Relaxed structures: GaAs0.875P0.125/In0.125Al0.75Ga0.125P0.8125Sb0.1875 on GaAs0.875P0.125(001)

Each layer is strained to the substrate's lattice, and an alloy is one quasirandom cell.

Bulk In0.125Al0.75Ga0.125P0.8125Sb0.1875, strained in its (001) plane (12 Al, 2 Ga, 2 In, 13 P and 3 Sb atoms), relaxed in r2SCAN+rVV10:
32
Lattice="7.9535 0 0 0 7.9535 0 0 0 11.2835" pbc="T T T"
Ga 3.881 7.906 0.55
Al 0.111 7.936 0.561
Al 0.011 3.998 0.703
Al 3.957 4.008 0.681
P 5.953 4.026 2.044
P 1.991 4.093 1.969
P 2.003 7.824 1.981
Sb 5.95 7.946 2.097
In 2.068 2.006 3.339
Al 5.827 2.175 3.498
Ga 1.991 5.91 3.458
Al 5.977 5.82 3.617
P 3.999 2.157 4.942
P 3.935 5.83 4.857
P 0.058 5.89 4.931
Sb 7.901 2.004 5.029
In 3.886 7.95 6.247
Al 3.952 4.014 6.402
Al 0.156 7.762 6.377
Al 0.022 4.113 6.525
P 2.016 4.002 7.809
P 5.938 4.014 7.812
P 1.946 7.932 7.891
Sb 6.039 7.935 7.895
Al 1.976 2.03 9.172
Al 1.997 5.928 9.196
Al 5.97 2.151 9.31
Al 5.949 5.815 9.331
P 0.044 2.049 10.6
P 3.928 2.029 10.583
P 0.028 5.91 10.572
P 3.939 5.909 10.558

A superlattice of the two layers (17 Al, 21 As, 28 Ga, 3 In, 22 P and 5 Sb atoms), relaxed in r2SCAN:
96
Lattice="7.9535 0 0 0 7.9535 0 0 0 33.7897" pbc="T T T"
Ga 4.007 7.929 0.609
Ga 3.997 4.011 0.689
Ga 7.941 7.787 0.709
Ga 7.936 4.124 0.799
As 2.015 4.012 2.127
P 5.944 4.029 2.095
As 2.017 7.923 2.058
As 5.948 7.905 2.098
Ga 5.972 2.037 3.424
Ga 1.984 1.978 3.472
Ga 5.929 5.919 3.513
Ga 2.026 5.982 3.536
As 3.988 1.991 4.872
As 7.944 1.992 4.89
As 7.95 5.963 4.895
As 3.983 5.964 4.959
Ga 3.985 0.02 6.323
Ga 0.003 3.984 6.32
Ga 3.975 3.958 6.327
Ga 7.946 7.947 6.317
As 1.992 3.978 7.74
As 5.963 3.978 7.735
As 1.992 7.95 7.74
As 5.963 7.951 7.737
Ga 1.987 1.993 9.146
Ga 5.967 1.985 9.134
Ga 2.033 5.957 9.178
Ga 5.921 5.967 9.161
As 3.985 1.989 10.543
As 7.946 1.991 10.546
P 3.988 5.959 10.544
As 7.943 5.961 10.547
Ga 0.003 0.004 11.949
Ga 4.03 4.015 11.925
Ga 3.974 7.908 11.907
Ga 7.897 3.972 11.964
As 5.955 0.007 13.332
As 1.995 3.975 13.288
P 5.956 3.969 13.332
As 1.998 7.951 13.35
Ga 2.004 2.022 14.735
Ga 5.948 2.027 14.734
Ga 1.975 5.928 14.719
Ga 5.971 5.925 14.676
As 3.985 5.921 16.078
As 7.936 5.939 16.122
As 0.011 2.014 16.156
As 3.965 2.012 16.189
Al 0.111 7.933 17.515
Ga 3.892 7.886 17.49
Al 3.999 4.028 17.601
Al 7.925 3.999 17.601
P 1.987 4.106 18.836
P 2.012 7.817 18.91
P 5.958 4.031 18.99
Sb 5.951 7.94 19.042
In 2.067 2.024 20.233
Al 5.823 2.173 20.427
Ga 1.988 5.9 20.369
Al 5.979 5.821 20.557
P 3.929 5.825 21.776
Sb 7.908 2.006 21.936
P 3.987 2.158 21.854
P 0.063 5.887 21.852
In 3.882 7.949 23.159
Al 3.949 4.012 23.315
Al 0.157 7.765 23.284
Al 0.022 4.11 23.434
P 2.012 4.001 24.713
P 5.938 4.012 24.716
P 1.941 7.932 24.8
Sb 6.042 7.936 24.805
Al 1.971 2.034 26.071
Al 1.989 5.924 26.094
Al 5.97 2.156 26.215
Al 5.951 5.81 26.235
P 3.931 5.905 27.445
P 3.92 2.036 27.473
P 0.047 2.061 27.503
P 0.031 5.898 27.48
Al 0.116 7.941 28.723
Ga 3.874 7.907 28.704
Al 0.023 3.996 28.915
Al 3.936 4.011 28.858
P 2.005 7.83 30.138
P 5.926 4.025 30.21
P 2.005 4.09 30.205
Sb 5.947 7.949 30.228
In 2.111 1.969 31.548
Al 5.802 2.161 31.638
Al 5.956 5.836 31.749
Ga 1.998 5.957 31.656
Sb 7.877 2.01 33.142
P 0.014 5.923 33.053
P 3.963 5.941 33.056
P 4.042 2.024 33.161
